Relaxed point defects in La2Sc3RuSn2 (P4/mmm)

Each is one defect in a periodic cell, named by the atoms that it adds and removes. Nearby atoms may have rearranged, and its site needn't be the most stable one. Unless it was free, the lattice is the bulk crystal's, which may come from another functional.

One interstitial N atom (La16NRu8Sc24Sn16, net moment 9.4 μB), relaxed in r2SCAN with the lattice free:
65
Lattice="9.1596 0 0 0 9.1596 0 -13.7395 -13.7395 20.1376" pbc="T T T"
Sn 0.018 0.016 2.056
Sn 4.567 0.016 2.056
Sn 0.018 4.564 2.056
Sn 4.567 4.564 2.056
La 6.872 2.29 2.927
La 2.292 6.87 2.927
La 6.872 6.87 2.852
La 2.292 2.29 2.951
La -0.001 -0.004 5.53
La 4.586 -0.004 5.53
La -0.001 4.583 5.53
La 4.586 4.583 5.53
Sn -2.287 -2.29 6.327
Sn 2.292 -2.29 6.352
Sn -2.287 2.29 6.352
Sn 2.292 2.29 6.363
Sc -2.287 -4.575 8.531
Sc 2.292 -4.576 8.531
Sc -4.572 -2.29 8.531
Sc -0.003 -2.29 8.531
Sc -2.287 -0.005 8.531
Sc 2.292 -0.004 8.531
Sc -4.574 2.29 8.531
Sc -0.001 2.29 8.531
Ru -4.577 -4.58 10.061
Ru 0.002 -4.58 10.061
Ru -2.287 -2.29 10.07
Ru 2.292 -2.29 10.061
Ru -4.577 0 10.061
Ru 0.002 0 10.061
Ru -2.287 2.29 10.061
Ru 2.292 2.29 10.052
Sc -4.582 -6.87 11.592
Sc 0.007 -6.87 11.592
Sc -6.867 -4.585 11.592
Sc -2.287 -4.583 11.592
Sc -4.581 -2.29 11.592
Sc 0.006 -2.29 11.592
Sc -6.867 0.005 11.592
Sc -2.287 0.004 11.592
Sn -6.867 -6.87 13.796
Sn -2.287 -6.87 13.771
Sn -6.867 -2.29 13.771
Sn -2.287 -2.29 13.76
La -9.154 -9.156 14.593
La -4.581 -9.156 14.593
La -9.154 -4.583 14.593
La -4.581 -4.583 14.593
La -11.447 -11.45 17.172
La -6.867 -11.45 17.196
La -11.447 -6.87 17.196
La -6.867 -6.87 17.271
Sn -9.173 -9.175 18.067
Sn -4.562 -9.175 18.067
Sn -9.173 -4.564 18.067
Sn -4.562 -4.564 18.067
Sc -13.734 -11.45 20.13
Sc -9.16 -11.45 20.13
Sc -11.447 -9.163 20.13
Sc -6.867 -9.044 20.13
Sc -9.041 -6.87 20.13
N -6.867 -6.87 20.13
Sc -4.693 -6.87 20.13
Sc -6.867 -4.696 20.13
Sc -11.447 -4.577 20.13
